Relaxed structures: TiN(001) on ThO2(111) (fluorite structure)

The metal film is strained to fit the substrate, and the learned potential PET-MAD placed it. DFT then relaxed the substrate's upper half and the film's two nearest planes, with the rest of the film rigid.

The substrate's slab alone (42 O and 21 Th atoms), relaxed in r2SCAN+rVV10:
63
Lattice="5.9258 3.4213 0 -3.9505 13.685 0 0 0 27.8822" pbc="T T F"
O -0.001 2.281 5.5
O 3.949 2.281 5.5
O 1.974 5.703 5.5
O -0.001 9.124 5.5
O 3.949 9.124 5.5
O -1.977 12.545 5.5
O 1.974 12.545 5.5
Th 1.973 1.142 6.263
Th -0.002 4.563 6.263
Th 3.948 4.563 6.263
Th -1.977 7.984 6.263
Th 1.973 7.984 6.263
Th -0.002 11.405 6.263
Th 1.973 14.827 6.263
O 1.974 3.421 7.082
O 5.925 3.421 7.082
O -0.001 6.842 7.082
O 3.949 6.842 7.082
O -1.977 10.264 7.082
O 1.974 10.264 7.082
O -0.001 13.685 7.082
O 1.975 1.14 8.637
O 0 4.561 8.637
O 3.95 4.561 8.637
O -1.975 7.982 8.637
O 1.975 7.982 8.637
O 0 11.404 8.637
O 1.975 14.825 8.637
Th 0 0 9.46
Th 1.975 3.421 9.46
Th 0 6.843 9.46
Th 3.95 6.843 9.46
Th -1.975 10.264 9.46
Th 1.975 10.264 9.46
Th 0 13.685 9.46
O 0 2.28 10.284
O 3.951 2.281 10.284
O 1.976 5.702 10.284
O 0 9.123 10.284
O 3.951 9.123 10.284
O -1.975 12.544 10.284
O 1.976 12.544 10.284
O 0.001 0.001 11.839
O 1.976 3.422 11.839
O 0.001 6.843 11.839
O 3.951 6.843 11.839
O -1.974 10.264 11.839
O 1.976 10.264 11.839
O 0.001 13.686 11.839
Th 0 2.282 12.657
Th 3.951 2.282 12.657
Th 1.975 5.703 12.657
Th 0 9.124 12.657
Th 3.951 9.124 12.657
Th -1.975 12.545 12.657
Th 1.976 12.545 12.657
O 1.976 1.141 13.42
O 0.001 4.563 13.42
O 3.952 4.563 13.42
O -1.974 7.984 13.42
O 1.976 7.984 13.42
O 0.001 11.405 13.42
O 1.976 14.826 13.42

The strained film alone (44 N and 44 Ti atoms), relaxed in r2SCAN+rVV10:
88
Lattice="5.9258 3.4213 0 -3.9505 13.685 0 0 0 27.8822" pbc="T T F"
N -0.323 1.798 15.621
N 3.807 2.731 15.621
N 1.473 4.286 15.621
N -0.861 5.841 15.621
N 3.269 6.774 15.621
N 0.934 8.329 15.621
N -1.4 9.884 15.621
N 2.73 10.818 15.621
N 0.395 12.373 15.621
N -1.939 13.928 15.621
N 2.191 14.861 15.621
Ti 1.743 2.264 15.783
Ti -0.592 3.82 15.783
Ti 3.538 4.753 15.783
Ti 1.204 6.308 15.783
Ti -1.131 7.863 15.783
Ti 2.999 8.796 15.783
Ti 0.665 10.351 15.783
Ti -1.669 11.906 15.783
Ti 2.461 12.839 15.783
Ti 0.126 14.394 15.783
Ti 1.922 16.882 15.783
Ti -0.323 1.798 17.802
N 1.743 2.265 17.794
Ti 3.808 2.731 17.802
N -0.592 3.82 17.794
Ti 1.473 4.287 17.802
N 3.538 4.753 17.794
Ti -0.861 5.842 17.802
N 1.204 6.308 17.794
Ti 3.269 6.775 17.802
N -1.131 7.863 17.794
Ti 0.934 8.33 17.802
N 2.999 8.796 17.794
Ti -1.4 9.885 17.802
N 0.665 10.351 17.794
Ti 2.73 10.818 17.802
N -1.669 11.906 17.794
Ti 0.396 12.373 17.802
N 2.461 12.839 17.794
Ti -1.939 13.928 17.802
N 0.126 14.395 17.794
Ti 2.191 14.861 17.802
N 1.922 16.883 17.794
N -0.323 1.798 19.935
Ti 1.742 2.264 19.935
N 3.807 2.731 19.935
Ti -0.593 3.819 19.935
N 1.472 4.286 19.935
Ti 3.538 4.752 19.935
N -0.862 5.841 19.935
Ti 1.203 6.308 19.935
N 3.268 6.774 19.935
Ti -1.131 7.863 19.935
N 0.934 8.329 19.935
Ti 2.999 8.796 19.935
N -1.401 9.884 19.935
Ti 0.665 10.351 19.935
N 2.729 10.817 19.935
Ti -1.67 11.906 19.935
N 0.395 12.373 19.935
Ti 2.46 12.839 19.935
N -1.939 13.928 19.935
Ti 0.126 14.394 19.935
N 2.191 14.861 19.935
Ti 1.921 16.882 19.935
Ti -0.323 1.798 22.047
N 1.742 2.264 22.047
Ti 3.807 2.731 22.047
N -0.593 3.819 22.047
Ti 1.472 4.286 22.047
N 3.538 4.752 22.047
Ti -0.862 5.841 22.047
N 1.203 6.308 22.047
Ti 3.268 6.774 22.047
N -1.131 7.863 22.047
Ti 0.934 8.329 22.047
N 2.999 8.796 22.047
Ti -1.401 9.884 22.047
N 0.665 10.351 22.047
Ti 2.729 10.817 22.047
N -1.67 11.906 22.047
Ti 0.395 12.373 22.047
N 2.46 12.839 22.047
Ti -1.939 13.928 22.047
N 0.126 14.394 22.047
Ti 2.191 14.861 22.047
N 1.921 16.882 22.047
